Relaxed crystal structures

Ho3Co4Ga4 (I-43m), relaxed in revTPSS:
{"group": "I-43m", "cell": {"a": 7.16}, "sites": [["Ho", "6b", 0, 0.5, 0.5], ["Co", "8c", 0.1181, 0.1181, 0.1181], ["Ga", "8c", 0.3006, 0.3006, 0.3006]]}

Ho3Co4Ga4 (Immm), relaxed in revTPSS:
{"group": "Immm", "cell": {"a": 13.492, "b": 6.271, "c": 4.218}, "sites": [["Ho", "2d", 0.5, 0, 0.5], ["Ho", "4e", 0.137, 0, 0], ["Co", "8n", 0.3265, 0.1919, 0], ["Ga", "4f", 0.2117, 0.5, 0], ["Ga", "4h", 0, 0.1959, 0.5]]}
